Relaxed crystal structures

Ag3Hg(AsO4)Te (P213), relaxed in r2SCAN:
{"group": "P2_13", "cell": {"a": 8.805}, "sites": [["Hg", "4a", -0.01, -0.01, -0.01], ["Ag", "12b", 0.0212, 0.1017, 0.29], ["Te", "4a", 0.6743, 0.6743, 0.6743], ["As", "4a", 0.3708, 0.3708, 0.3708], ["O", "4a", 0.2617, 0.2617, 0.2617], ["O", "12b", 0.0214, 0.501, 0.7717]]}

Ag3Au(SO4)Te (P213), relaxed in r2SCAN:
{"group": "P2_13", "cell": {"a": 8.742}, "sites": [["Au", "4a", 0.004, 0.004, 0.004], ["Ag", "12b", 0.0251, 0.1004, 0.2988], ["Te", "4a", 0.6789, 0.6789, 0.6789], ["S", "4a", 0.372, 0.372, 0.372], ["O", "4a", 0.2753, 0.2753, 0.2753], ["O", "12b", 0.0435, 0.5119, 0.7785]]}

Ag7Hg(AsO4)(SO4)Te2 (P21), relaxed in r2SCAN:
{"group": "P2_1", "cell": {"a": 8.833, "b": 8.734, "c": 8.764, "beta": 88.45}, "sites": [["Hg", "2a", 0.999, 0.9875, 0.7346], ["Ag", "2a", 0.5221, 0.0037, 0.2474], ["Ag", "2a", 0.011, 0.1, 0.0329], ["Ag", "2a", 0.2954, 0.0388, 0.8532], ["Ag", "2a", 0.0914, 0.2878, 0.7635], ["Ag", "2a", 0.4655, 0.9041, 0.5512], ["Ag", "2a", 0.216, 0.9877, 0.349], ["Ag", "2a", 0.3959, 0.7067, 0.2824], ["Te", "2a", 0.6711, 0.6868, 0.4299], ["Te", "2a", 0.8166, 0.3301, 0.9223], ["S", "2a", 0.376, 0.3718, 0.12], ["O", "2a", 0.2823, 0.2763, 0.023], ["O", "2a", 0.4695, 0.4821, 0.0269], ["O", "2a", 0.2789, 0.4642, 0.229], ["O", "2a", 0.4809, 0.2773, 0.2115], ["As", "2a", 0.1261, 0.6271, 0.6268], ["O", "2a", 0.2398, 0.7382, 0.5202], ["O", "2a", 0.0253, 0.4976, 0.5235], ["O", "2a", 0.2153, 0.5213, 0.7605], ["O", "2a", -0.0079, 0.7293, 0.7305]]}

Ag3Hg(AsO4)Te (P212121), relaxed in r2SCAN:
{"group": "P2_12_12_1", "cell": {"a": 8.758, "b": 8.83, "c": 9.112}, "sites": [["Ag", "4a", 1.0127, 0.9945, 0.9908], ["Hg", "4a", 0.0014, 0.1119, 0.2899], ["Ag", "4a", 0.3183, 0.055, 0.1101], ["Ag", "4a", 0.1049, 0.2984, 0.0231], ["Te", "4a", 0.6793, 0.6496, 0.6749], ["As", "4a", 0.3552, 0.3731, 0.3671], ["O", "4a", 0.2431, 0.2606, 0.2642], ["O", "4a", 0.0243, 0.5232, 0.7615], ["O", "4a", 0.7499, 0.0033, 0.5316], ["O", "4a", 0.5387, 0.7683, 0.0123]]}

Ag15Hg(AsO4)(SO4)3Te4 (R3), relaxed in r2SCAN:
{"group": "R3", "cell": {"a": 12.437, "c": 15.051}, "sites": [["Hg", "3a", 0, 0, 0.9977], ["Ag", "9b", 0.1733, 0.8491, 0.3336], ["Ag", "9b", 0.8846, 0.8437, 0.1426], ["Ag", "9b", 0.7531, 0.9344, 0.72], ["Ag", "9b", 0.6165, 0.9984, 0.5935], ["Ag", "9b", 0.8603, 0.0235, 0.5431], ["Te", "3a", 0, 0, 0.678], ["Te", "9b", 0.3808, 0.2611, 0.4407], ["As", "3a", 0, 0, 0.3716], ["O", "3a", 0, 0, 0.2599], ["O", "9b", 0.061, 0.1455, 0.4151], ["S", "9b", 0.5753, 0.6675, 0.5429], ["O", "9b", 0.6372, 0.7943, 0.5773], ["O", "9b", 0.5854, 0.6636, 0.4446], ["O", "9b", 0.628, 0.5938, 0.583], ["O", "9b", 0.4386, 0.6012, 0.5652]]}

Ag15HgMoO4(AsO4)(SO4)2Te4 (P1), relaxed in r2SCAN:
{"group": "P1", "cell": {"a": 8.827, "b": 8.855, "c": 8.79, "alpha": 90.52, "beta": 90.67, "gamma": 90.78}, "sites": [["Hg", "1a", 0.9887, 1.0075, 0.9998], ["Ag", "1a", 0.51, 0.0137, 0.482], ["Ag", "1a", 0.5009, 0.5092, 0.0133], ["Ag", "1a", 0.0121, 0.4755, 0.4817], ["Ag", "1a", 0.0266, 0.1029, 0.3016], ["Ag", "1a", 0.2909, 0.0238, 0.1027], ["Ag", "1a", 0.1071, 0.2967, 0.0372], ["Ag", "1a", 0.4801, 0.9064, 0.7804], ["Ag", "1a", 0.7889, 0.4569, 0.8895], ["Ag", "1a", 0.8999, 0.7775, 0.4824], ["Ag", "1a", 0.214, 0.9852, 0.5896], ["Ag", "1a", 0.592, 0.2103, 0.9804], ["Ag", "1a", 0.9499, 0.6105, 0.2018], ["Ag", "1a", 0.4047, 0.7106, 0.5091], ["Ag", "1a", 0.5139, 0.4022, 0.7109], ["Ag", "1a", 0.705, 0.5153, 0.4073], ["Te", "1a", 0.6714, 0.6743, 0.6792], ["Te", "1a", 0.8244, 0.3241, 0.178], ["Te", "1a", 0.1707, 0.822, 0.323], ["Te", "1a", 0.3211, 0.176, 0.8247], ["As", "1a", 0.3736, 0.3707, 0.3734], ["O", "1a", 0.2632, 0.2557, 0.265], ["O", "1a", 0.4794, 0.4954, 0.2712], ["O", "1a", 0.2708, 0.4766, 0.4968], ["O", "1a", 0.5, 0.272, 0.4807], ["Mo", "1a", 0.122, 0.634, 0.8643], ["O", "1a", 0.2375, 0.7502, 0.7544], ["O", "1a", 0.0101, 0.5106, 0.7487], ["O", "1a", 0.2338, 0.524, -0.0105], ["O", "1a", 0.9963, 0.7479, 0.9755], ["S", "1a", 0.8737, 0.1127, 0.6346], ["O", "1a", 0.7794, 0.2063, 0.7321], ["O", "1a", 0.7817, 0.0222, 0.523], ["O", "1a", 0.9852, 0.2062, 0.5484], ["O", "1a", 0.9634, 0.0027, 0.7287], ["S", "1a", 0.6276, 0.8788, 0.1194], ["O", "1a", 0.7253, 0.7904, 0.2188], ["O", "1a", 0.5192, 0.7828, 0.0297], ["O", "1a", 0.5387, 0.9903, 0.2097], ["O", "1a", 0.7202, 0.9682, 0.0073]]}
